Relaxed point defects in IrPSe (P213)

Each is one defect in a periodic cell, named by the atoms that it adds and removes. Nearby atoms may have rearranged, and its site needn't be the most stable one. Unless it was free, the lattice is the bulk crystal's, which may come from another functional.

One interstitial Se atom (Ir16P16Se17, charge +4), loosely relaxed in r2SCAN:
49
Lattice="5.8296 -5.8296 -5.8296 5.8296 5.8296 -5.8296 5.8296 -5.8296 5.8296" pbc="T T T"
P 12.303 -0.772 -9.369
P 9.418 -2.286 -8.084
Se 10.95 0.622 -8.083
Se 12.316 -2.304 -6.519
P 8.073 0.596 -6.493
Se 6.622 3.353 -6.41
Ir 8.807 -3.07 -5.957
Ir 14.629 -3.061 -5.93
Ir 8.882 2.748 -5.907
Ir 11.717 -5.802 -5.765
Ir 5.883 0.016 -5.767
Ir 5.935 -5.759 -5.705
P 10.983 -3.663 -5.206
Se 9.394 -0.751 -5.191
Se 15.145 -6.55 -5.095
P 5.113 2.105 -5.106
Se 7.866 -3.856 -3.805
P 12.379 -0.729 -3.685
P 12.32 -6.516 -3.612
Se 13.893 -3.636 -3.583
P 6.44 -0.725 -3.621
Se 8.077 2.177 -3.592
Ir 5.714 -2.898 -3.027
Ir 11.599 -2.907 -3.032
Ir 5.734 2.918 -3.005
Ir 8.637 -6.001 -2.854
Ir 8.594 -0.091 -2.886
Ir 14.472 -5.952 -2.817
Se 9.153 -2.477 -2.413
Se 10.97 -5.231 -2.269
P 3.585 -2.284 -2.251
Se 5.136 0.608 -2.253
P 9.41 -8.118 -2.247
P 10.726 -1.216 -1.35
Se 12.327 -8.109 -0.707
P 8.047 -5.252 -0.684
Se 6.472 -2.298 -0.695
P 2.282 0.603 -0.71
P 8.022 0.646 -0.692
Ir 5.892 -5.821 0.042
Ir 8.771 -3.119 -0.04
P 10.943 -9.425 0.637
Se 9.398 -6.578 0.646
P 5.198 -3.655 0.637
Se 3.592 -0.758 0.661
Se 8.077 -3.631 2.235
Ir 5.775 -2.822 2.796
Ir 8.648 -5.974 2.972
Se 5.159 -5.064 3.398

One interstitial Se atom (Ir16P16Se17, charge -2), loosely relaxed in r2SCAN:
49
Lattice="5.8296 -5.8296 -5.8296 5.8296 5.8296 -5.8296 5.8296 -5.8296 5.8296" pbc="T T T"
P 12.344 -0.706 -9.451
Se 11.002 0.637 -8.119
P 9.439 -2.227 -8.049
P 7.842 1.021 -6.913
Se 12.412 -2.286 -6.522
P 13.936 -5.138 -6.305
Ir 8.834 -3.186 -5.984
Se 9.755 -0.931 -5.856
Ir 5.887 -5.754 -5.76
Ir 11.726 -5.775 -5.681
P 5.171 -3.59 -5.12
P 10.985 -3.636 -5.148
Se 7.647 -0.642 -4.655
P 12.312 -6.552 -3.588
Se 8.054 -3.621 -3.583
Se 13.869 -3.621 -3.586
P 12.344 -0.712 -3.643
Se 8.088 2.225 -3.534
Ir 11.57 -2.83 -3.036
Ir 5.776 2.981 -3.023
Ir 14.467 -5.959 -2.915
Ir 8.668 -5.932 -2.857
Ir 5.711 -2.917 -2.876
P 6.427 -0.792 -2.914
Ir 8.6 -0.013 -2.556
Se 10.901 -5.134 -2.343
Se 10.969 0.644 -2.274
P 9.415 -8.073 -2.225
P 3.565 -2.271 -2.213
P 9.423 -2.22 -2.215
Se 5.039 0.76 -2.151
Se 12.311 -8.122 -0.771
P 8.144 -5.159 -0.685
Se 12.328 -2.18 -0.731
P 2.192 0.595 -0.685
Se 6.488 -2.327 -0.562
Ir 11.71 -5.633 -0.155
Ir 3.028 -3.022 -0.07
Ir 8.848 -3.03 -0.083
Ir 8.859 -8.812 -0.034
Ir 6.04 -5.773 0.03
P 11.011 -3.569 0.613
Se 9.492 -6.497 0.674
P 5.146 -3.694 0.691
Se 3.574 -0.732 0.659
Se 9.447 -0.729 0.703
Se 8.074 -3.649 2.226
Ir 5.726 -2.886 2.824
Ir 8.646 -5.959 2.995

One interstitial Se atom (Ir16P16Se17, charge +3, atomic moments summing to 0.8 μB), loosely relaxed in r2SCAN:
49
Lattice="5.8296 -5.8296 -5.8296 5.8296 5.8296 -5.8296 5.8296 -5.8296 5.8296" pbc="T T T"
P 12.295 -0.769 -9.407
P 9.389 -2.312 -8.081
Se 10.963 0.598 -8.082
Se 12.298 -2.319 -6.528
P 8.074 0.579 -6.508
Se 6.563 3.371 -6.408
Ir 8.793 -3.084 -5.927
Ir 14.606 -3.057 -5.913
Ir 8.834 2.731 -5.904
Ir 5.869 -5.835 -5.764
Ir 11.692 -5.829 -5.761
Ir 5.881 0.006 -5.759
P 10.967 -3.702 -5.219
Se 9.392 -0.76 -5.168
P 5.129 -3.632 -5.127
Se 7.942 -3.774 -3.703
P 12.327 -6.557 -3.621
Se 13.933 -3.687 -3.594
P 6.439 -0.744 -3.611
Se 8.027 2.183 -3.6
Ir 11.639 -3.044 -3.077
Ir 5.737 -2.915 -2.997
Ir 5.72 2.912 -3.005
Ir 8.623 -5.974 -2.864
Ir 2.869 -0.171 -2.857
Ir 8.55 -0.1 -2.867
Ir 14.482 -5.979 -2.843
P 9.356 -8.069 -2.267
Se 10.965 -5.271 -2.259
Se 9.323 -2.358 -2.265
Se 5.135 0.602 -2.251
P 3.594 -2.315 -2.236
P 11.258 -0.883 -2.108
Se 12.324 -8.115 -0.676
P 8.045 -5.241 -0.681
Se 6.464 -2.326 -0.664
P 2.238 0.588 -0.708
P 7.972 0.609 -0.662
Ir 8.776 -3.108 -0.019
Ir 5.888 -5.829 0.061
Se 9.413 -6.59 0.636
P 5.163 -3.683 0.671
P 10.921 -3.717 0.716
Se 3.556 -0.763 0.652
Se 9.358 -0.754 0.675
P 6.685 -6.686 2.054
Se 8.049 -3.674 2.255
Ir 5.755 -2.845 2.801
Se 4.715 -4.644 3.905

One interstitial Se atom (Ir16P16Se17, charge +1, atomic moments summing to 0.8 μB), loosely relaxed in r2SCAN:
49
Lattice="5.8296 -5.8296 -5.8296 5.8296 5.8296 -5.8296 5.8296 -5.8296 5.8296" pbc="T T T"
P 9.428 -2.242 -8.126
Se 10.979 0.594 -8.089
Se 12.356 -2.249 -6.552
P 8.071 0.671 -6.572
P 14.026 -5.109 -6.38
Ir 8.844 -3.02 -5.975
Ir 8.833 2.799 -5.952
Ir 5.949 -5.769 -5.805
Ir 11.757 -5.753 -5.72
P 11.005 -3.582 -5.197
Se 9.433 -0.697 -5.17
Se 6.617 -1.16 -4.286
P 6.531 -6.517 -3.645
P 12.348 -6.529 -3.615
Se 8.108 -3.638 -3.633
Se 13.911 -3.607 -3.621
Se 8.111 2.234 -3.603
Ir 5.679 -3.027 -3.068
Ir 11.612 -2.828 -3.061
Ir 5.786 3.015 -3.067
Ir 8.687 -5.918 -2.893
Ir 14.511 -5.934 -2.871
Ir 8.838 0.012 -2.664
Se 10.974 -5.115 -2.388
P 9.438 -8.067 -2.291
P 3.585 -2.297 -2.289
P 6.715 -0.491 -2.288
P 9.472 -2.233 -2.249
Se 4.999 0.888 -2.158
Se 12.349 -8.123 -0.85
P 8.067 -5.168 -0.732
Se 12.356 -2.243 -0.727
P 2.274 0.647 -0.724
Se 6.463 -2.368 -0.628
Ir 11.655 -5.679 -0.172
Ir 8.856 -8.805 -0.104
Ir 8.831 -3.019 -0.124
Ir 5.907 -5.789 0.031
P 10.99 -9.488 0.581
Se 9.417 -6.484 0.581
P 11.002 -3.587 0.588
Se 3.605 -0.704 0.628
P 5.118 -3.69 0.667
Se 9.47 -0.72 0.673
P 6.557 -6.535 2.172
Se 8.101 -3.621 2.183
Ir 5.782 -2.864 2.763
Ir 8.71 -5.951 2.929
Se 5.305 -5.159 3.522

One interstitial Se atom (Ir16P16Se17, charge +5, atomic moments summing to 0.8 μB), loosely relaxed in r2SCAN:
49
Lattice="5.8296 -5.8296 -5.8296 5.8296 5.8296 -5.8296 5.8296 -5.8296 5.8296" pbc="T T T"
P 12.293 -0.78 -9.368
P 9.415 -2.286 -8.076
Se 10.95 0.622 -8.086
Se 12.314 -2.305 -6.514
P 8.073 0.594 -6.498
Se 6.601 3.341 -6.331
Ir 8.797 -3.075 -5.94
Ir 14.628 -3.06 -5.924
Ir 8.867 2.749 -5.911
Ir 11.718 -5.805 -5.755
Ir 5.883 0.02 -5.759
Ir 5.909 -5.796 -5.718
P 10.977 -3.663 -5.205
Se 9.387 -0.758 -5.194
Se 7.867 -3.857 -3.803
P 12.331 -6.502 -3.61
Se 13.902 -3.644 -3.585
P 6.442 -0.728 -3.614
Se 8.069 2.175 -3.585
Ir 5.728 -2.9 -3.033
Ir 11.597 -2.898 -3.005
Ir 5.726 2.913 -2.992
Ir 8.63 -5.992 -2.862
Ir 8.613 -0.098 -2.876
Ir 14.479 -5.957 -2.831
Se 10.969 -5.23 -2.264
Se 9.137 -2.469 -2.336
P 3.581 -2.292 -2.25
P 9.404 -8.107 -2.237
Se 5.139 0.607 -2.241
P 10.874 -1.178 -1.583
Se 12.329 -8.1 -0.702
P 8.043 -5.255 -0.681
Se 6.46 -2.297 -0.689
P 2.268 0.594 -0.697
P 8.034 0.636 -0.687
Ir 5.887 -5.824 0.044
Ir 8.754 -3.119 -0.02
P 10.945 -9.445 0.627
Se 9.399 -6.582 0.645
P 5.189 -3.652 0.629
P 10.906 -3.735 0.743
Se 3.587 -0.761 0.656
Se 9.33 -0.743 0.697
P 6.587 -6.543 2.121
Se 8.074 -3.63 2.256
Ir 5.777 -2.804 2.803
Ir 8.652 -5.977 2.978
Se 5.126 -4.998 3.357

Ir in place of one P atom (Ir17P15Se16, charge -2, atomic moments summing to 1.6 μB), loosely relaxed in r2SCAN:
48
Lattice="5.8296 -5.8296 -5.8296 5.8296 5.8296 -5.8296 5.8296 -5.8296 5.8296" pbc="T T T"
Ir 11.593 -2.796 -8.821
Ir 8.695 -0.074 -8.646
P 9.425 -2.228 -8.049
P 8.083 -5.13 -6.477
P 13.896 -5.127 -6.489
Se 6.516 -2.225 -6.483
Se 12.352 -2.225 -6.496
P 8.087 0.696 -6.488
Se 6.501 3.603 -6.502
Ir 8.842 -2.984 -5.907
Ir 5.923 -5.731 -5.729
Ir 11.746 -5.734 -5.734
Ir 5.913 0.097 -5.734
Se 9.421 -6.486 -5.143
P 5.191 -3.579 -5.144
P 11.026 -3.581 -5.148
Se 9.405 -0.655 -5.13
P 5.167 2.238 -5.129
P 6.522 -6.47 -3.57
P 12.349 -6.493 -3.57
Se 14.003 -3.605 -3.591
P 6.489 -0.638 -3.576
Se 8.072 2.32 -3.593
Se 8.119 -3.531 -3.537
Ir 11.746 -2.875 -3.051
Ir 11.59 -8.653 -2.976
Ir 5.758 -2.802 -2.992
Ir 8.678 -5.892 -2.813
Ir 2.842 -0.077 -2.8
Ir 8.567 0.065 -2.833
P 9.432 -8.04 -2.231
Se 5.179 -5.135 -2.229
Se 11.01 -5.127 -2.242
P 3.613 -2.231 -2.228
Ir 9.51 -2.158 -2.201
Se 5.154 0.707 -2.229
Se 10.967 0.672 -2.227
P 8.084 -5.144 -0.639
Se 6.519 -2.239 -0.642
Ir 8.859 -8.826 -0.079
Ir 3.003 -2.975 -0.071
Ir 8.83 -3.052 0.043
Ir 5.925 -5.739 0.103
Se 9.425 -6.509 0.685
P 5.168 -3.58 0.695
Se 9.43 -0.682 0.671
P 6.526 -6.517 2.248
Se 8.075 -3.594 2.306

Ir in place of one P atom (Ir17P15Se16, charge -4), loosely relaxed in r2SCAN:
48
Lattice="5.8296 -5.8296 -5.8296 5.8296 5.8296 -5.8296 5.8296 -5.8296 5.8296" pbc="T T T"
Ir 11.59 -2.807 -8.822
Ir 8.691 -0.071 -8.65
P 9.432 -2.216 -8.042
P 8.076 -5.122 -6.477
P 13.887 -5.125 -6.493
Se 6.517 -2.208 -6.492
Se 12.352 -2.215 -6.508
P 8.081 0.705 -6.495
Ir 8.835 -2.99 -5.911
Ir 5.924 -5.717 -5.728
Ir 11.742 -5.732 -5.735
Ir 5.91 0.11 -5.74
Se 9.417 -6.495 -5.144
P 5.186 -3.576 -5.148
P 11.015 -3.583 -5.143
Se 9.402 -0.664 -5.119
P 5.167 2.227 -5.121
P 6.53 -6.474 -3.579
P 12.354 -6.504 -3.581
Se 14.004 -3.61 -3.597
P 6.495 -0.663 -3.597
Se 8.074 2.33 -3.592
Se 8.135 -3.482 -3.508
Ir 11.762 -2.877 -3.051
Ir 11.585 -8.669 -2.979
Ir 5.731 -2.804 -2.996
Ir 8.674 -5.878 -2.82
Ir 2.839 -0.077 -2.791
Ir 8.55 0.069 -2.825
Se 11.011 -5.123 -2.255
P 9.449 -8.024 -2.215
Se 5.177 -5.139 -2.236
P 3.603 -2.235 -2.212
Ir 9.549 -2.117 -2.151
Se 5.149 0.702 -2.228
Se 10.949 0.656 -2.223
Se 12.289 -2.217 -0.693
P 8.09 -5.141 -0.639
Se 6.516 -2.244 -0.647
Ir 8.845 -8.843 -0.086
Ir 3.013 -2.987 -0.064
Ir 5.932 -5.736 0.099
Ir 8.858 -3.065 0.06
Se 9.443 -0.705 0.647
Se 9.435 -6.523 0.691
P 5.171 -3.59 0.705
P 6.543 -6.53 2.234
Se 8.077 -3.593 2.307

Ir in place of one P atom (Ir17P15Se16, charge +3, atomic moments summing to 0.9 μB), loosely relaxed in r2SCAN:
48
Lattice="5.8296 -5.8296 -5.8296 5.8296 5.8296 -5.8296 5.8296 -5.8296 5.8296" pbc="T T T"
Ir 11.604 -2.812 -8.798
Ir 8.686 -0.059 -8.653
P 9.435 -2.205 -8.072
P 8.099 -5.142 -6.478
P 13.914 -5.106 -6.463
Se 6.521 -2.211 -6.491
Se 12.353 -2.208 -6.479
P 8.089 0.7 -6.484
Se 6.526 3.624 -6.462
Ir 8.843 -2.973 -5.919
Ir 5.929 -5.719 -5.715
Ir 11.761 -5.732 -5.732
Ir 5.924 0.114 -5.737
P 5.176 -3.56 -5.152
P 11.034 -3.579 -5.178
Se 9.431 -0.648 -5.168
Se 9.44 -6.494 -5.128
Se 15.279 -6.474 -5.144
P 5.201 2.254 -5.12
Se 7.989 -3.652 -3.652
P 12.354 -6.49 -3.583
Se 13.942 -3.572 -3.574
P 6.47 -0.622 -3.589
Se 8.094 2.258 -3.56
P 6.519 -6.487 -3.549
Ir 11.602 -8.64 -2.983
Ir 5.756 -2.793 -2.985
Ir 11.631 -2.801 -3.008
Ir 8.699 -5.899 -2.798
Ir 2.865 -0.069 -2.807
Ir 8.659 -0.081 -2.807
Ir 9.348 -2.365 -2.314
P 9.45 -8.058 -2.21
Se 5.174 -5.123 -2.224
Se 11.029 -5.149 -2.222
P 3.589 -2.218 -2.209
Se 5.176 0.706 -2.219
P 8.08 -5.165 -0.618
Se 6.504 -2.211 -0.638
Ir 8.845 -8.798 -0.071
Ir 3.015 -2.983 -0.059
Ir 8.849 -2.987 -0.017
Ir 5.916 -5.724 0.108
Se 9.439 -6.489 0.693
P 5.178 -3.573 0.69
P 6.545 -6.466 2.251
Se 8.086 -3.578 2.292
Se 5.179 -5.143 3.619

Ir in place of one P atom (Ir17P15Se16, charge -1, atomic moments summing to 0.8 μB), loosely relaxed in r2SCAN:
48
Lattice="5.8296 -5.8296 -5.8296 5.8296 5.8296 -5.8296 5.8296 -5.8296 5.8296" pbc="T T T"
Ir 11.599 -2.803 -8.816
Ir 8.689 -0.069 -8.65
P 9.426 -2.226 -8.054
P 8.087 -5.133 -6.478
P 13.906 -5.129 -6.493
Se 6.515 -2.227 -6.477
Se 12.35 -2.22 -6.494
P 8.088 0.695 -6.49
Se 6.505 3.608 -6.49
Ir 8.843 -2.983 -5.909
Ir 5.922 -5.729 -5.729
Ir 11.752 -5.731 -5.734
Ir 5.917 0.099 -5.734
P 11.026 -3.578 -5.156
Se 9.423 -6.486 -5.141
P 5.186 -3.576 -5.142
Se 9.416 -0.656 -5.148
P 5.173 2.243 -5.128
P 6.519 -6.472 -3.569
P 12.347 -6.494 -3.571
Se 13.976 -3.595 -3.586
Se 8.104 -3.547 -3.553
P 6.493 -0.637 -3.579
Se 8.074 2.299 -3.584
Ir 11.595 -8.654 -2.972
Ir 5.757 -2.804 -2.985
Ir 11.712 -2.844 -3.05
Ir 8.68 -5.894 -2.813
Ir 2.848 -0.074 -2.803
Ir 8.606 0.032 -2.848
P 9.434 -8.044 -2.23
Se 5.175 -5.129 -2.233
Se 11.013 -5.132 -2.242
P 3.605 -2.229 -2.226
Ir 9.487 -2.189 -2.182
Se 5.162 0.701 -2.229
P 8.083 -5.15 -0.637
Se 6.52 -2.233 -0.644
Ir 8.852 -8.821 -0.076
Ir 3.007 -2.98 -0.066
Ir 8.819 -3.054 0.044
Ir 5.921 -5.727 0.099
Se 9.426 -6.507 0.685
P 5.171 -3.574 0.696
Se 9.429 -0.676 0.672
P 6.528 -6.494 2.246
Se 8.079 -3.593 2.31
Se 5.156 -5.154 3.6

Ir in place of one P atom (Ir17P15Se16, charge -3, atomic moments summing to 0.8 μB), loosely relaxed in r2SCAN:
48
Lattice="5.8296 -5.8296 -5.8296 5.8296 5.8296 -5.8296 5.8296 -5.8296 5.8296" pbc="T T T"
Ir 11.592 -2.798 -8.824
Ir 8.691 -0.074 -8.646
P 9.428 -2.223 -8.045
P 8.08 -5.127 -6.473
P 13.891 -5.121 -6.487
Se 6.516 -2.217 -6.495
Se 12.349 -2.222 -6.503
P 8.09 0.696 -6.49
Ir 8.838 -2.99 -5.906
Ir 5.919 -5.72 -5.73
Ir 11.744 -5.732 -5.735
Ir 5.913 0.104 -5.74
P 11.021 -3.581 -5.152
Se 9.423 -6.493 -5.143
P 5.188 -3.573 -5.144
Se 9.402 -0.66 -5.125
P 5.164 2.235 -5.131
P 6.529 -6.47 -3.578
P 12.355 -6.505 -3.578
Se 14.001 -3.607 -3.587
P 6.497 -0.649 -3.59
Se 8.072 2.33 -3.591
Se 8.14 -3.51 -3.519
Ir 11.74 -2.874 -3.055
Ir 11.585 -8.667 -2.981
Ir 5.751 -2.8 -2.989
Ir 8.677 -5.887 -2.818
Ir 2.841 -0.079 -2.795
Ir 8.556 0.079 -2.827
Se 11.012 -5.134 -2.252
P 9.443 -8.03 -2.216
Se 5.181 -5.139 -2.238
P 3.611 -2.237 -2.223
Ir 9.53 -2.121 -2.171
Se 5.154 0.705 -2.23
Se 10.951 0.655 -2.222
Se 12.321 -2.224 -0.678
P 8.089 -5.143 -0.638
Se 6.516 -2.24 -0.644
Ir 8.848 -8.835 -0.081
Ir 3.008 -2.983 -0.069
Ir 5.929 -5.741 0.099
Ir 8.834 -3.056 0.054
Se 9.43 -6.513 0.691
P 5.168 -3.591 0.7
Se 9.432 -0.696 0.655
P 6.531 -6.518 2.243
Se 8.075 -3.596 2.312

Ir in place of one Se atom (Ir17P16Se15, charge +5), loosely relaxed in r2SCAN:
48
Lattice="5.8296 -5.8296 -5.8296 5.8296 5.8296 -5.8296 5.8296 -5.8296 5.8296" pbc="T T T"
P 12.305 -0.677 -9.433
P 9.422 -2.238 -8.104
Se 10.983 0.663 -8.075
Se 12.318 -2.242 -6.498
P 8.079 0.675 -6.507
Se 6.531 3.572 -6.506
Ir 8.75 -3.021 -5.854
Ir 14.651 -3.008 -5.932
Ir 8.827 2.827 -5.899
Ir 5.899 -5.762 -5.772
Ir 11.721 -5.752 -5.759
Ir 5.91 0.072 -5.759
P 11.027 -3.616 -5.177
Se 9.424 -0.664 -5.193
P 5.162 2.233 -5.161
P 12.327 -6.511 -3.611
Se 13.929 -3.589 -3.583
P 12.339 -0.683 -3.593
P 6.463 -0.646 -3.621
Se 8.07 2.224 -3.598
Ir 8.168 -3.425 -3.508
Ir 5.822 -2.883 -3.033
Ir 11.578 -2.832 -2.998
Ir 5.764 2.984 -3.002
Ir 8.648 -5.745 -2.859
Ir 8.638 -0.127 -2.873
Ir 14.49 -5.915 -2.84
Ir 2.838 -0.088 -2.836
P 9.409 -8.067 -2.267
Se 10.982 0.673 -2.267
Se 11.031 -5.175 -2.243
P 3.572 -2.24 -2.235
P 9.503 -2.23 -2.172
Se 5.152 0.677 -2.249
Se 12.311 -8.071 -0.702
Se 6.49 -2.242 -0.658
P 2.237 0.646 -0.691
P 8.055 0.666 -0.687
P 8.053 -5.17 -0.616
Ir 8.852 -2.998 -0.101
Ir 5.905 -5.76 0.077
P 10.967 -9.429 0.641
Se 9.422 -6.516 0.658
P 5.171 -3.603 0.654
Se 3.586 -0.681 0.661
Se 9.403 -0.684 0.672
Se 8.081 -3.589 2.262
Ir 5.748 -2.832 2.819

Ir in place of one Se atom (Ir17P16Se15, charge -3), loosely relaxed in r2SCAN:
48
Lattice="5.8296 -5.8296 -5.8296 5.8296 5.8296 -5.8296 5.8296 -5.8296 5.8296" pbc="T T T"
P 9.425 -2.232 -8.134
P 8.103 -5.13 -6.505
Se 12.324 -2.254 -6.499
Se 6.516 -2.237 -6.5
P 8.083 0.669 -6.511
Ir 8.894 -2.966 -5.999
Ir 14.666 -3.016 -5.909
Ir 8.807 2.83 -5.912
Ir 11.751 -5.76 -5.751
Ir 5.938 -5.72 -5.738
Ir 5.92 0.061 -5.749
Se 9.423 -0.687 -5.172
P 5.186 -3.582 -5.128
P 10.923 -3.634 -5.103
P 6.533 -6.467 -3.573
P 12.315 -6.507 -3.587
Ir 8.109 -3.579 -3.647
Se 13.898 -3.589 -3.578
P 6.507 -0.696 -3.582
P 12.326 -0.672 -3.594
Se 8.083 2.243 -3.582
Ir 5.72 -2.825 -2.965
Ir 11.593 -2.802 -3.019
Ir 5.773 3.027 -3.028
Ir 14.495 -5.912 -2.858
Ir 8.662 -5.947 -2.776
Ir 8.668 -0.094 -2.839
P 9.353 -2.321 -2.354
Se 5.15 -5.146 -2.25
P 9.441 -8.066 -2.214
Se 10.974 -5.148 -2.205
P 3.571 -2.214 -2.224
Se 5.154 0.708 -2.238
P 8.062 -5.157 -0.696
Se 6.5 -2.24 -0.674
Se 12.325 -2.23 -0.677
P 8.081 0.667 -0.678
Ir 8.817 -3.026 -0.119
Ir 5.907 -5.739 0.072
Se 9.41 -6.512 0.67
P 5.15 -3.591 0.674
P 10.986 -3.602 0.665
Se 3.599 -0.68 0.672
Se 9.434 -0.692 0.653
Se 8.084 -3.588 2.216
Ir 5.747 -2.84 2.832
Ir 8.638 -5.902 2.993
Se 5.158 -5.155 3.588

Ir in place of one Se atom (Ir17P16Se15, charge -2, atomic moments summing to 0.8 μB), loosely relaxed in r2SCAN:
48
Lattice="5.8296 -5.8296 -5.8296 5.8296 5.8296 -5.8296 5.8296 -5.8296 5.8296" pbc="T T T"
P 9.425 -2.234 -8.123
P 8.099 -5.133 -6.499
Se 6.508 -2.234 -6.5
Se 12.33 -2.246 -6.502
P 8.083 0.672 -6.509
Ir 8.882 -2.976 -5.976
Ir 14.664 -3.011 -5.911
Ir 8.81 2.833 -5.909
Ir 11.744 -5.751 -5.75
Ir 5.916 0.077 -5.753
Ir 5.933 -5.723 -5.736
Se 9.421 -0.682 -5.172
P 5.181 -3.577 -5.139
P 10.959 -3.608 -5.141
P 6.524 -6.475 -3.573
P 12.324 -6.507 -3.587
Ir 8.094 -3.58 -3.618
Se 13.901 -3.591 -3.582
P 6.505 -0.693 -3.588
P 12.326 -0.678 -3.589
Se 8.079 2.237 -3.586
Ir 5.721 -2.813 -2.971
Ir 11.585 -2.826 -3.014
Ir 5.766 3.013 -3.024
Ir 14.5 -5.911 -2.851
Ir 8.671 -5.95 -2.787
Ir 8.664 -0.094 -2.838
P 9.348 -2.321 -2.335
Se 5.162 0.69 -2.252
P 9.432 -8.087 -2.229
Se 10.986 -5.16 -2.232
Se 5.155 -5.145 -2.245
P 3.564 -2.227 -2.232
Se 10.988 0.668 -2.243
P 8.067 -5.153 -0.694
Se 6.498 -2.237 -0.672
Se 12.327 -2.227 -0.677
P 8.083 0.669 -0.68
Ir 8.823 -3.019 -0.106
Ir 5.906 -5.739 0.08
Se 9.41 -6.506 0.667
P 5.154 -3.586 0.671
P 10.992 -3.589 0.655
Se 3.591 -0.674 0.671
Se 9.429 -0.684 0.653
Se 8.084 -3.586 2.227
Ir 5.751 -2.839 2.832
Ir 8.648 -5.908 3

P in place of one Ir atom (Ir15P17Se16, charge -2), loosely relaxed in r2SCAN:
48
Lattice="5.8296 -5.8296 -5.8296 5.8296 5.8296 -5.8296 5.8296 -5.8296 5.8296" pbc="T T T"
Ir 11.578 -2.798 -8.843
P 9.4 -2.218 -8.07
P 8.163 -5.121 -6.512
Se 6.519 -2.241 -6.511
Se 12.341 -2.234 -6.491
P 8.075 0.672 -6.504
Se 6.561 3.548 -6.526
Ir 8.852 -2.983 -5.921
Ir 8.837 2.803 -5.924
Ir 11.748 -5.725 -5.757
Ir 5.922 0.074 -5.742
P 6.028 -5.522 -5.506
P 10.991 -3.579 -5.151
Se 9.434 -0.669 -5.169
P 5.057 -3.67 -4.949
P 12.33 -6.492 -3.592
Se 8.07 -3.581 -3.59
Se 13.892 -3.606 -3.61
P 6.511 -0.665 -3.584
Se 8.075 2.24 -3.596
P 6.514 -6.461 -3.48
Ir 11.597 -2.817 -2.989
Ir 5.769 -2.772 -2.944
Ir 8.667 -0.079 -2.851
Ir 8.681 -5.927 -2.832
Ir 14.464 -5.909 -2.828
Ir 2.85 -0.077 -2.831
P 9.431 -8.074 -2.252
Se 5.177 0.704 -2.257
Se 5.14 -5.124 -2.232
Se 10.997 -5.14 -2.235
P 3.591 -2.236 -2.246
P 9.434 -2.22 -2.236
P 8.082 -5.156 -0.677
P 8.105 0.648 -0.655
Se 6.509 -2.225 -0.649
Ir 8.842 -8.837 -0.116
Ir 8.817 -3.006 -0.087
Ir 5.939 -5.753 0.087
P 11.007 -3.584 0.637
Se 3.585 -0.676 0.648
Se 9.419 -6.522 0.66
P 5.181 -3.593 0.675
Se 9.336 -0.726 0.716
Se 8.082 -3.59 2.238
P 6.483 -6.476 2.261
Ir 5.759 -2.816 2.801
Se 5.149 -5.105 3.552

P in place of one Ir atom (Ir15P17Se16, charge -4), relaxed in r2SCAN:
48
Lattice="5.8296 -5.8296 -5.8296 5.8296 5.8296 -5.8296 5.8296 -5.8296 5.8296" pbc="T T T"
P 9.392 -2.225 -8.086
P 8.15 -5.115 -6.517
Se 12.323 -2.234 -6.524
P 8.078 0.682 -6.53
Se 6.573 3.609 -6.545
Ir 8.85 -2.984 -5.934
Ir 14.655 -3.003 -5.946
Ir 8.838 2.807 -5.932
Ir 11.736 -5.733 -5.774
Ir 5.923 0.091 -5.755
P 6.058 -5.457 -5.473
P 10.991 -3.591 -5.156
Se 9.423 -0.669 -5.185
P 5.031 -3.672 -4.97
P 6.617 -6.579 -3.623
P 12.339 -6.509 -3.618
Se 8.027 -3.625 -3.627
Se 13.871 -3.617 -3.622
P 6.51 -0.68 -3.594
P 12.298 -0.663 -3.577
Se 8.052 2.214 -3.622
Ir 5.752 -2.776 -2.965
Ir 11.575 -2.841 -2.991
Ir 5.706 2.993 -3.001
Ir 14.477 -5.91 -2.85
Ir 8.666 -0.095 -2.861
Ir 8.701 -5.926 -2.802
Ir 2.844 -0.091 -2.831
P 9.422 -8.084 -2.253
Se 5.184 -5.168 -2.285
P 3.583 -2.25 -2.254
Se 5.16 0.678 -2.272
Se 11.009 -5.145 -2.25
P 9.426 -2.239 -2.242
Se 12.355 -8.031 -0.715
P 8.067 -5.163 -0.688
Se 6.504 -2.227 -0.659
P 8.09 0.648 -0.672
Ir 8.799 -3.025 -0.099
Ir 5.921 -5.767 0.075
P 10.99 -3.581 0.637
Se 9.411 -6.528 0.66
P 5.167 -3.606 0.659
Se 3.584 -0.683 0.651
Se 9.352 -0.724 0.691
Se 8.063 -3.602 2.218
Ir 5.742 -2.82 2.788
Se 5.15 -5.131 3.551

P in place of one Ir atom (Ir15P17Se16, charge -3, atomic moments summing to 0.7 μB), loosely relaxed in r2SCAN:
48
Lattice="5.8296 -5.8296 -5.8296 5.8296 5.8296 -5.8296 5.8296 -5.8296 5.8296" pbc="T T T"
P 9.397 -2.225 -8.079
P 8.153 -5.121 -6.53
Se 12.328 -2.233 -6.508
P 8.074 0.672 -6.527
Se 6.566 3.578 -6.546
Ir 14.651 -3.006 -5.951
Ir 8.845 -2.992 -5.932
Ir 8.833 2.801 -5.937
Ir 11.738 -5.738 -5.771
Ir 5.921 0.083 -5.756
P 6.031 -5.523 -5.519
P 10.987 -3.595 -5.159
Se 9.425 -0.678 -5.186
P 5.037 -3.663 -4.98
P 12.336 -6.509 -3.612
Se 8.048 -3.612 -3.616
Se 13.879 -3.621 -3.623
P 6.512 -0.677 -3.6
P 12.306 -0.659 -3.58
Se 8.065 2.222 -3.615
P 6.556 -6.524 -3.543
Ir 5.757 -2.779 -2.97
Ir 11.586 -2.833 -3.002
Ir 5.733 3.005 -3.007
Ir 8.668 -0.087 -2.864
Ir 8.692 -5.93 -2.827
Ir 14.473 -5.914 -2.847
Ir 2.849 -0.086 -2.843
P 9.423 -8.081 -2.258
Se 5.162 -5.144 -2.266
Se 10.999 -5.143 -2.251
P 3.584 -2.246 -2.259
Se 5.17 0.687 -2.272
P 9.429 -2.23 -2.245
Se 12.344 -8.058 -0.696
P 8.071 -5.158 -0.692
Se 6.505 -2.23 -0.665
P 8.092 0.647 -0.672
Ir 8.808 -3.016 -0.1
Ir 5.926 -5.76 0.077
P 10.995 -3.584 0.636
Se 3.581 -0.688 0.64
Se 9.413 -6.525 0.653
P 5.17 -3.604 0.663
Se 9.349 -0.729 0.703
Se 8.069 -3.599 2.222
Ir 5.748 -2.823 2.791
Se 5.147 -5.118 3.55
